Relaxed surfaces of Si3Zr3Se2Te (Cmm2)

Miller indices refer to the conventional cell with roughly a = 5.1 Å, b = 15.4 Å, c = 9.3 Å. A slab's termination, or an adsorbate's site, needn't be the most stable one. Unless it was free, the lattice is the bulk crystal's, which may come from another functional.

A (001) slab (8 Se, 12 Si, 4 Te and 12 Zr atoms), relaxed in r2SCAN+rVV10 with the first 12 atoms held:
36
Lattice="5.1083 0 0 2.5542 7.6556 0 0 0 30.9568" pbc="T T F"
Zr 0 0 13.18
Zr 2.554 2.557 13.172
Zr 5.108 5.099 13.172
Se 2.554 0 14.236
Se 5.108 2.536 14.215
Se 2.554 5.119 14.215
Te 2.554 2.551 16.721
Te 5.108 5.105 16.721
Se 0 0 16.963
Zr 2.554 0 18.094
Zr 5.108 2.505 18.096
Zr 2.554 5.151 18.096
Te 2.554 2.53 7.421
Te 5.108 5.125 7.421
Se 0 0 7.781
Zr 2.554 0 8.883
Zr 5.108 2.514 8.863
Zr 2.554 5.142 8.863
Si 1.277 1.278 11.019
Si 3.832 1.278 11.019
Si 1.277 3.828 10.993
Si 3.831 3.828 10.993
Si 3.831 6.377 11.019
Si 6.386 6.377 11.019
Si 1.278 1.274 20.24
Si 3.83 1.274 20.24
Si 1.277 3.828 20.219
Si 3.831 3.828 20.219
Si 3.832 6.381 20.24
Si 6.384 6.381 20.24
Zr 0 0 22.394
Zr 2.554 2.553 22.382
Zr 5.108 5.103 22.382
Se 2.554 0 23.502
Se 5.108 2.554 23.497
Se 2.554 5.102 23.497

A (131) slab (16 Se, 24 Si, 8 Te and 24 Zr atoms), relaxed in r2SCAN+rVV10 with the first 30 atoms held:
72
Lattice="10.8315 0 0 3.6138 9.9025 0 0 0 29.2041" pbc="T T F"
Si 9.02 5.94 12.137
Si 5.409 5.96 12.143
Si 12.631 5.959 12.146
Zr 3.604 7.97 12.932
Zr 7.218 7.962 12.933
Zr 10.821 7.965 12.926
Zr 1.797 3.302 13.043
Zr 5.374 3.316 13.013
Zr 9.051 3.292 13.075
Si 3.601 5.301 13.825
Si 7.213 5.282 13.818
Si 10.825 5.301 13.826
Te 3.6 1.366 14.222
Te 7.212 1.365 14.224
Se 10.822 1.591 14.312
Se 5.397 8.281 14.98
Se 9.029 8.273 15.001
Se 12.629 8.296 14.998
Si 1.795 4.643 15.505
Si 5.406 4.623 15.499
Si 9.017 4.642 15.508
Zr 3.604 6.646 16.295
Zr 7.208 6.648 16.288
Zr 10.822 6.654 16.294
Zr 1.761 2 16.374
Zr 5.438 1.976 16.437
Zr 9.015 1.986 16.405
Si 3.599 3.965 17.18
Si 7.211 3.984 17.188
Si 10.819 3.985 17.187
Te 2.144 5.591 7.144
Se 7.189 4.34 7.662
Se 1.729 0.769 8.145
Se 5.488 0.766 8.166
Si 5.462 7.273 8.935
Si 8.965 7.273 8.922
Si 12.671 7.412 8.888
Zr 5.449 4.658 9.599
Zr 8.896 4.673 9.579
Zr 7.213 9.349 9.575
Zr 1.871 4.655 9.747
Zr 3.792 9.34 9.684
Zr 10.652 9.316 9.669
Si 10.832 6.631 10.387
Si 3.618 6.674 10.441
Si 7.208 6.645 10.482
Te 10.794 2.708 10.694
Te 7.21 2.683 10.846
Se 3.62 2.936 10.858
Se 12.638 9.617 11.603
Se 8.982 9.633 11.691
Se 5.437 9.678 11.725
Se 7.217 0.258 17.644
Te 10.804 0.015 17.691
Te 3.603 0.06 17.729
Se 9.025 7.044 18.316
Se 5.414 6.991 18.537
Se 12.608 6.962 18.461
Si 1.757 3.316 18.917
Si 5.415 3.318 18.929
Si 9.021 3.314 18.858
Zr 3.594 5.268 19.495
Zr 7.327 5.346 19.606
Zr 5.597 0.735 19.739
Zr 8.862 0.738 19.725
Zr 10.678 5.354 19.664
Zr 1.76 0.86 19.765
Si 7.253 2.761 20.446
Si 10.772 2.698 20.48
Si 3.595 2.752 20.507
Te 10.845 8.946 21.35
Se 8.916 5.661 21.608

A (201) slab (20 Se, 30 Si, 10 Te and 30 Zr atoms), relaxed in r2SCAN+rVV10 with the first 28 atoms held:
90
Lattice="12.2538 0 0 -2.6882 11.9553 0 0 0 26.1604" pbc="T T F"
Se 8.728 2.821 10.974
Zr 8.015 0.183 11.276
Zr 11.145 4.095 11.276
Zr 2.108 8.118 11.275
Zr 3.745 3.533 12.423
Zr 6.94 7.527 12.423
Zr -2.123 11.503 12.425
Se 2.929 0.905 12.701
Se 6.143 4.889 12.707
Se 9.326 8.899 12.701
Si 10.131 0.066 13.08
Si 11.724 2.057 13.08
Si 1.049 4.063 13.074
Si 2.66 6.043 13.078
Si 4.253 8.034 13.078
Si 5.832 10.04 13.074
Te 6.419 1.402 13.37
Te 9.606 5.385 13.37
Se 0.724 9.225 13.435
Zr 9.046 2.566 13.737
Zr 0.012 6.587 13.737
Zr 3.142 10.499 13.737
Zr 1.625 1.975 14.884
Zr 4.816 5.951 14.886
Zr 7.995 9.937 14.884
Se 4.01 3.347 15.163
Se 7.18 7.308 15.163
Se -1.86 11.293 15.168
Se 3.765 0.21 7.503
Se 6.975 4.223 7.501
Se 10.187 8.236 7.503
Zr 4.829 2.664 7.827
Zr 8.026 6.659 7.827
Zr -1.141 10.717 7.825
Te 7.584 0.456 8.171
Si 0.512 1.245 8.236
Si 2.13 3.196 8.233
Te 10.785 4.456 8.171
Si 3.759 5.176 8.235
Si 5.34 7.153 8.235
Si 6.914 9.176 8.233
Si 8.463 11.183 8.236
Se 1.898 8.286 8.44
Zr 1.116 5.731 8.805
Zr 4.219 9.61 8.805
Zr 10.087 1.734 8.897
Zr 2.708 1.107 10.012
Zr 5.904 5.081 10.02
Zr 9.08 9.07 10.012
Se 5.16 2.433 10.347
Se 8.324 6.387 10.347
Se -0.73 10.388 10.338
Si 0.002 1.618 10.615
Si 1.601 3.644 10.604
Si 3.194 5.599 10.615
Si 4.804 7.61 10.615
Si 6.361 9.594 10.604
Si 7.988 11.599 10.615
Te -0.503 6.926 10.856
Te 2.698 10.927 10.856
Si 9.582 0.514 15.535
Si 11.166 2.493 15.535
Si 0.514 4.505 15.537
Si 2.118 6.457 15.535
Si 3.731 8.473 15.535
Si 5.283 10.466 15.537
Se 7.591 3.731 15.833
Te -1.639 7.855 15.84
Te 1.542 11.831 15.84
Zr 6.917 1.041 16.211
Zr 10.067 4.979 16.211
Zr 1.058 8.958 16.169
Zr 11.757 0.398 17.244
Zr 2.703 4.361 17.258
Zr 5.904 8.361 17.258
Se 5.039 5.773 17.63
Se 1.792 1.807 17.669
Se 8.196 9.811 17.669
Si 9.084 0.881 17.935
Si 10.699 2.899 17.935
Si 0.015 4.866 17.929
Si 1.669 6.861 17.929
Si 3.238 8.822 17.929
Si 4.821 10.873 17.929
Zr 8.029 3.38 18.343
Zr -0.917 7.375 18.475
Zr 2.169 11.232 18.475
Se -0.036 9.834 18.762
Te 5.607 2.012 18.898
Te 8.832 6.044 18.898

A (021) slab (8 Se, 12 Si, 4 Te and 12 Zr atoms), relaxed in r2SCAN+rVV10 with the first 14 atoms held:
36
Lattice="5.1083 0 0 2.5542 11.9847 0 0 0 27.1553" pbc="T T F"
Te 5.108 2.128 11.425
Se 5.108 5.697 11.801
Zr 2.554 1.041 12.268
Si 3.83 10.59 12.691
Si 6.386 10.59 12.691
Zr 5.108 8.114 13.09
Te 2.554 3.76 13.39
Se 2.554 7.301 13.765
Zr 5.108 2.731 14.304
Si 1.277 0.252 14.642
Si 3.831 0.252 14.642
Zr 2.554 9.753 15.053
Se 5.108 5.202 15.508
Se 5.108 8.937 15.703
Te 2.554 10.705 7.398
Zr 5.108 9.854 8.436
Si 3.831 7.415 8.782
Si 6.385 7.415 8.782
Se 2.554 4.28 9.325
Zr 5.108 5.072 9.32
Se 2.554 0.295 9.63
Zr 2.554 11.418 10.288
Si 3.842 8.959 10.722
Si 6.375 8.959 10.722
Zr 2.554 6.498 11.131
Zr 2.554 4.319 16.265
Si 1.267 1.855 16.622
Si 3.841 1.855 16.622
Zr 5.108 11.35 17.009
Se 2.554 10.494 17.68
Zr 5.108 5.671 18.035
Te 2.554 6.811 18.143
Si 1.287 3.352 18.592
Si 3.821 3.352 18.592
Zr 5.108 0.907 18.887
Se 2.554 0.144 19.605

A (011) slab (12 Se, 18 Si, 6 Te and 18 Zr atoms), relaxed in r2SCAN+rVV10 with the first 28 atoms held:
54
Lattice="5.1083 0 0 0 17.8733 0 0 0 29.9852" pbc="T T F"
Zr 0 16.37 12.355
Si 1.276 2.89 12.488
Si 3.832 2.89 12.488
Zr 0 7.317 12.651
Se 0 10.047 12.973
Se 2.554 15.85 13.26
Zr 2.554 0.683 13.681
Si 1.277 5.088 13.788
Si 3.831 5.088 13.788
Zr 2.554 9.463 13.942
Te 2.554 12.357 14.081
Se 0 0.138 14.586
Zr 0 2.878 14.994
Si 1.278 7.264 15.123
Si 3.83 7.264 15.123
Zr 0 11.608 15.236
Te 0 14.545 15.399
Se 2.554 2.322 15.877
Zr 2.554 5.055 16.305
Si 1.278 9.448 16.438
Si 3.83 9.448 16.438
Zr 2.554 13.875 16.601
Se 2.554 16.605 16.923
Se 0 4.535 17.209
Zr 0 7.242 17.631
Si 1.277 11.646 17.737
Si 3.831 11.646 17.737
Zr 0 16.021 17.891
Te 0 1.242 7.46
Zr 2.554 0.792 8.713
Se 2.554 3.467 9.052
Si 1.271 16.472 9.839
Si 3.837 16.472 9.839
Zr 0 2.879 9.948
Te 0 5.807 10.065
Zr 2.554 14.437 11.127
Si 1.287 0.691 11.163
Si 3.822 0.691 11.163
Zr 2.554 5.061 11.278
Te 2.554 8.041 11.393
Se 0 13.688 11.395
Se 2.554 6.647 18.581
Te 0 1.122 18.818
Zr 2.554 9.406 18.919
Si 1.284 13.809 19.074
Si 3.824 13.809 19.074
Zr 2.554 0.005 19.154
Se 0 8.824 19.883
Zr 0 11.566 20.257
Si 1.261 15.868 20.429
Si 3.847 15.868 20.429
Se 2.554 10.958 21.165
Zr 2.554 13.64 21.515
Se 0 13.171 22.441

A (011) slab (20 Se, 30 Si, 10 Te and 30 Zr atoms), relaxed in r2SCAN+rVV10 with the first 28 atoms held:
90
Lattice="5.1083 0 0 0 17.8733 0 0 0 37.8843" pbc="T T F"
Zr 2.554 5.055 16.305
Si 1.278 9.448 16.438
Si 3.83 9.448 16.438
Zr 2.554 13.875 16.601
Se 2.554 16.605 16.923
Se 0 4.535 17.209
Zr 0 7.242 17.631
Si 1.277 11.646 17.737
Si 3.831 11.646 17.737
Zr 0 16.021 17.891
Te 0 1.041 18.031
Se 2.554 6.697 18.536
Zr 2.554 9.436 18.943
Si 1.276 13.822 19.072
Si 3.832 13.822 19.072
Zr 2.554 0.293 19.185
Te 2.554 3.23 19.349
Se 0 8.88 19.826
Zr 0 11.613 20.255
Si 1.276 16.006 20.387
Si 3.832 16.006 20.387
Zr 0 2.559 20.55
Se 0 5.289 20.872
Se 2.554 11.093 21.159
Zr 2.554 13.8 21.58
Si 1.277 0.331 21.687
Si 3.831 0.331 21.687
Zr 2.554 4.706 21.841
Te 0 1.093 7.544
Zr 2.554 0.685 8.814
Se 2.554 3.374 9.076
Zr 0 2.809 9.983
Te 0 5.745 10.048
Si 1.268 16.401 10.014
Si 3.84 16.401 10.014
Si 1.287 0.652 11.262
Si 3.821 0.652 11.262
Zr 2.554 5.022 11.271
Te 2.554 8.013 11.371
Zr 2.554 14.4 11.366
Se 0 13.666 11.557
Si 1.273 2.875 12.51
Si 3.835 2.875 12.51
Zr 0 16.376 12.533
Zr 0 7.29 12.622
Se 0 10.005 12.982
Se 2.554 15.867 13.49
Zr 2.554 0.711 13.784
Si 1.276 5.077 13.778
Si 3.832 5.077 13.778
Zr 2.554 9.426 13.937
Te 2.554 12.328 14.001
Se 0 0.156 14.7
Zr 0 2.885 15.021
Si 1.274 7.249 15.112
Si 3.834 7.249 15.112
Zr 0 11.59 15.227
Te 0 14.514 15.386
Se 2.554 2.353 15.922
Te 2.554 7.593 21.971
Se 0 13.274 22.538
Zr 0 16.002 22.891
Si 1.28 2.503 23.011
Si 3.828 2.503 23.011
Zr 0 6.847 23.127
Te 0 9.791 23.322
Se 2.554 15.438 23.857
Zr 2.554 0.302 24.189
Si 1.276 4.669 24.321
Si 3.833 4.669 24.321
Zr 2.554 9.07 24.494
Se 2.554 11.838 24.821
Se 0 17.615 25.148
Zr 0 2.461 25.504
Si 1.279 6.838 25.621
Si 3.829 6.838 25.621
Zr 0 11.215 25.853
Se 2.554 1.867 26.465
Zr 2.554 4.611 26.803
Te 0 14.193 26.806
Si 1.288 8.992 26.98
Si 3.82 8.992 26.98
Zr 2.554 13.062 27.082
Se 0 4.022 27.763
Zr 0 6.75 28.149
Si 1.262 11.037 28.356
Si 3.847 11.037 28.356
Se 2.554 6.136 29.058
Zr 2.554 8.812 29.427
Se 0 8.333 30.346

A (041) slab (16 Se, 24 Si, 8 Te and 24 Zr atoms), relaxed in r2SCAN+rVV10 with the first 26 atoms held:
72
Lattice="5.1083 0 0 2.5542 19.9676 0 0 0 28.6666" pbc="T T F"
Zr 2.554 18.336 11.784
Zr 5.108 3.87 12.212
Te 2.554 10.093 12.39
Se 2.554 2.894 12.617
Si 1.278 6.353 12.561
Si 3.83 6.353 12.561
Zr 5.108 8.805 12.875
Zr 5.108 14.348 13.383
Se 5.108 0.375 13.663
Si 3.832 16.827 13.742
Si 6.385 16.827 13.742
Se 2.554 13.392 13.802
Zr 5.108 19.298 14.096
Zr 2.554 4.857 14.571
Te 5.108 11.072 14.749
Si 1.277 7.351 14.911
Si 3.831 7.351 14.911
Se 5.108 3.886 14.951
Zr 2.554 9.82 15.319
Zr 2.554 15.321 15.747
Te 2.554 1.577 15.925
Si 3.832 17.805 16.096
Si 6.385 17.805 16.096
Se 5.108 14.345 16.152
Zr 5.108 0.289 16.41
Zr 5.108 5.831 16.918
Se 2.554 1.215 7.549
Te 2.554 7.88 7.481
Zr 5.108 1.898 7.849
Si 1.273 4.355 7.929
Si 3.835 4.355 7.929
Zr 5.108 6.817 8.267
Te 2.554 18.463 8.574
Se 2.554 11.703 8.766
Zr 5.108 12.519 8.937
Si 3.823 14.921 9.073
Si 6.394 14.921 9.073
Zr 5.108 17.348 9.379
Zr 2.554 2.839 9.918
Se 5.108 8.867 10.078
Si 1.269 5.342 10.203
Si 3.839 5.342 10.203
Se 5.108 1.823 10.416
Zr 2.554 7.842 10.486
Zr 2.554 13.378 11.072
Te 5.108 19.583 11.179
Si 3.84 15.867 11.366
Si 6.376 15.867 11.366
Se 5.108 12.369 11.485
Se 2.554 11.892 17.157
Se 2.554 4.866 17.331
Si 1.286 8.324 17.288
Si 3.822 8.324 17.288
Zr 5.108 10.793 17.645
Zr 5.108 16.293 18.117
Te 5.108 2.623 18.269
Si 3.823 18.815 18.438
Si 6.394 18.815 18.438
Se 2.554 15.279 18.523
Zr 2.554 1.314 18.845
Zr 2.554 6.762 19.198
Si 1.259 9.212 19.601
Si 3.849 9.212 19.601
Se 5.108 5.91 19.728
Zr 2.554 11.598 19.709
Te 5.108 12.656 20.161
Zr 2.554 17.283 20.342
Si 3.833 19.717 20.758
Si 6.384 19.717 20.758
Se 5.108 16.41 20.854
Zr 5.108 2.147 20.999
Se 2.554 2.988 21.193

A (010) slab (16 Se, 24 Si, 8 Te and 24 Zr atoms), relaxed in r2SCAN+rVV10 with the first 28 atoms held:
72
Lattice="5.1083 0 0 0 18.4418 0 0 0 30.3111" pbc="T T F"
Si 1.276 9.215 12.602
Si 3.832 9.215 12.602
Si 1.276 18.436 12.602
Si 3.832 18.436 12.602
Zr 2.554 2.138 13.833
Zr 2.554 11.359 13.833
Te 0 3.513 13.878
Se 2.554 6.019 13.864
Zr 0 7.062 13.885
Te 0 12.734 13.878
Se 2.554 15.24 13.864
Zr 0 16.283 13.885
Si 1.277 0.015 15.156
Si 3.831 0.015 15.156
Si 1.277 9.235 15.156
Si 3.831 9.235 15.156
Te 2.554 3.513 16.433
Se 0 6.019 16.447
Zr 2.554 7.062 16.426
Te 2.554 12.734 16.433
Se 0 15.24 16.447
Zr 2.554 16.283 16.426
Zr 0 2.138 16.479
Zr 0 11.359 16.479
Si 1.278 9.215 17.709
Si 3.83 9.215 17.709
Si 1.278 18.436 17.709
Si 3.83 18.436 17.709
Si 1.281 18.416 7.661
Si 3.827 18.416 7.661
Te 0 12.291 8.285
Te 0 3.511 8.473
Se 2.554 6.292 8.589
Zr 2.554 2.132 8.834
Se 2.554 15.237 8.761
Zr 0 16.262 8.862
Zr 2.554 11.334 9.036
Zr 0 6.943 9.05
Si 1.275 9.173 10.058
Si 3.833 9.173 10.058
Si 1.28 18.437 10.073
Si 3.829 18.437 10.073
Zr 0 2.185 11.266
Se 2.554 3.301 11.291
Zr 0 11.358 11.308
Se 2.554 12.517 11.316
Se 0 15.162 11.329
Zr 2.554 16.238 11.311
Se 0 5.914 11.389
Zr 2.554 7.032 11.361
Se 2.554 15.135 18.922
Zr 2.554 2.137 19.003
Se 0 3.296 18.995
Se 2.554 5.941 18.982
Zr 0 7.017 19
Zr 2.554 11.406 19.045
Se 0 12.522 19.02
Zr 0 16.252 18.95
Si 1.275 9.216 20.238
Si 3.834 9.216 20.238
Si 1.279 18.393 20.253
Si 3.829 18.393 20.253
Zr 0 2.113 21.275
Zr 2.554 16.164 21.261
Zr 2.554 7.041 21.449
Zr 0 11.353 21.477
Se 0 6.016 21.55
Se 0 15.513 21.722
Te 2.554 12.732 21.838
Te 2.554 3.07 22.026
Si 1.273 9.195 22.65
Si 3.835 9.195 22.65

A (130) slab (16 Se, 24 Si, 8 Te and 24 Zr atoms), relaxed in r2SCAN+rVV10 with the first 36 atoms held:
72
Lattice="9.2209 0 0 0 10.8315 0 0 0 31.2464" pbc="T T F"
Si 0.006 0.007 12.915
Se 3.202 1.802 12.926
Zr 7.083 1.78 12.948
Si 9.206 3.619 12.915
Se 3.202 5.435 12.904
Zr 7.083 5.457 12.882
Si 0.006 7.231 12.914
Se 3.223 9.034 12.915
Zr 7.081 9.034 12.915
Zr 2.166 0.01 14.72
Se 5.95 0.01 14.72
Si 0.006 1.815 14.722
Zr 2.159 3.624 14.716
Te 5.708 3.619 14.721
Si 9.206 5.426 14.72
Zr 2.159 7.227 14.724
Te 5.708 7.232 14.719
Si 0.006 9.036 14.719
Si 0.006 0.013 16.525
Se 3.223 1.817 16.525
Zr 7.081 1.817 16.525
Si 0.006 3.62 16.526
Se 3.202 5.416 16.536
Si 9.206 7.232 16.525
Se 3.202 9.049 16.514
Zr 7.083 9.071 16.492
Zr 7.083 5.394 16.559
Zr 2.159 0.009 18.334
Te 5.708 0.014 18.33
Si 0.006 1.819 18.329
Zr 2.166 3.624 18.331
Se 5.95 3.624 18.331
Si 0.006 5.428 18.332
Zr 2.159 7.238 18.327
Te 5.708 7.233 18.331
Si 9.206 9.039 18.331
Te 6.307 7.187 7.232
Zr 7.217 5.598 9.349
Se 3.104 8.967 9.319
Zr 7.315 1.792 9.379
Si 0.146 3.616 9.398
Zr 7.155 8.864 9.359
Si 0.032 10.791 9.399
Si 0.108 7.27 9.457
Te 5.593 3.645 10.786
Te 5.667 0.016 10.914
Si 0.049 1.794 11.08
Si 0.072 5.421 11.079
Se 5.944 7.214 11.119
Zr 2.206 7.329 11.149
Si 0.012 9.039 11.121
Zr 2.203 10.718 11.107
Zr 2.154 3.618 11.241
Zr 7.075 1.891 20.028
Si 9.214 3.633 20.136
Se 3.308 5.423 20.096
Si 0 7.234 20.128
Se 3.257 9.042 20.125
Si 9.136 0.02 20.185
Zr 7.033 5.459 20.21
Zr 7.02 8.925 20.233
Se 3.304 1.821 20.328
Zr 2.133 3.809 21.84
Si 9.214 5.479 21.782
Si 9.193 8.986 21.801
Si 0.044 1.875 21.864
Se 6.011 7.196 21.925
Zr 2.09 10.676 21.862
Zr 2.215 7.232 21.955
Te 6.922 2.309 22.776
Se 2.981 5.306 23.675
Se 2.948 9.169 23.682

A (132) slab (16 Se, 24 Si, 8 Te and 24 Zr atoms), relaxed in r2SCAN+rVV10 with the first 36 atoms held:
72
Lattice="10.8315 0 0 -3.604 11.7119 0 0 0 29.0799" pbc="T T F"
Si 1.799 2.812 12.513
Si 5.409 2.813 12.511
Si 9.02 2.796 12.499
Zr 1.797 0.01 12.61
Zr 5.374 0.032 12.585
Zr 5.447 11.703 12.637
Se -1.821 6.448 13.052
Se 1.811 6.435 13.07
Se 5.411 6.458 13.074
Te -0.004 9.528 13.184
Te 3.608 9.527 13.185
Se 7.218 9.718 13.334
Zr -0.01 4.509 13.836
Zr 3.604 4.513 13.844
Zr 7.218 4.505 13.842
Si -0.007 1.699 13.933
Si 3.601 1.7 13.933
Si 7.213 1.683 13.92
Si 5.406 0.57 15.342
Si 1.795 0.587 15.353
Si 9.017 0.585 15.356
Zr -1.843 9.518 15.427
Zr 1.834 9.476 15.48
Zr 5.411 9.495 15.452
Se 1.797 4.232 15.916
Se 5.397 4.222 15.895
Se 9.029 4.209 15.912
Te -0.006 7.301 16.028
Te 7.214 7.302 16.026
Se 3.604 7.492 16.177
Zr -0.01 2.287 16.686
Zr 3.604 2.279 16.684
Zr 7.208 2.283 16.679
Si -0.005 11.169 16.763
Si 3.607 11.185 16.776
Si 7.215 11.185 16.775
Te 2.027 3.845 7.599
Se 7.165 2.483 7.771
Zr 5.457 2.267 9.74
Zr 8.895 2.262 9.703
Si 8.977 4.942 9.78
Si 5.456 4.954 9.789
Si 1.821 5.098 9.786
Zr 1.852 2.23 9.87
Se -1.712 8.424 10.003
Se 5.334 8.414 9.987
Te -0.009 0.068 10.205
Te 3.585 11.68 10.338
Se 3.618 0.292 10.418
Si -0.005 3.934 11.028
Zr 7.219 6.764 10.967
Si 7.21 3.926 11.109
Si 3.611 3.967 11.073
Zr -0.156 6.699 11.061
Zr 3.763 6.716 11.071
Si -1.831 10.062 18.23
Si 5.415 10.075 18.18
Zr 1.949 7.376 18.264
Zr 5.264 7.358 18.258
Zr -1.824 7.462 18.271
Si 1.812 10.076 18.25
Se 9.019 2.176 18.716
Se 1.764 2.003 18.865
Se 5.431 2.026 18.855
Zr 3.607 0.082 19.34
Te 3.591 5.368 19.415
Zr 7.339 0.117 19.481
Zr 10.689 0.082 19.48
Si 7.185 9.004 19.518
Si 3.642 9.115 19.543
Si -0.013 9.07 19.573
Se 5.421 11.685 21.471
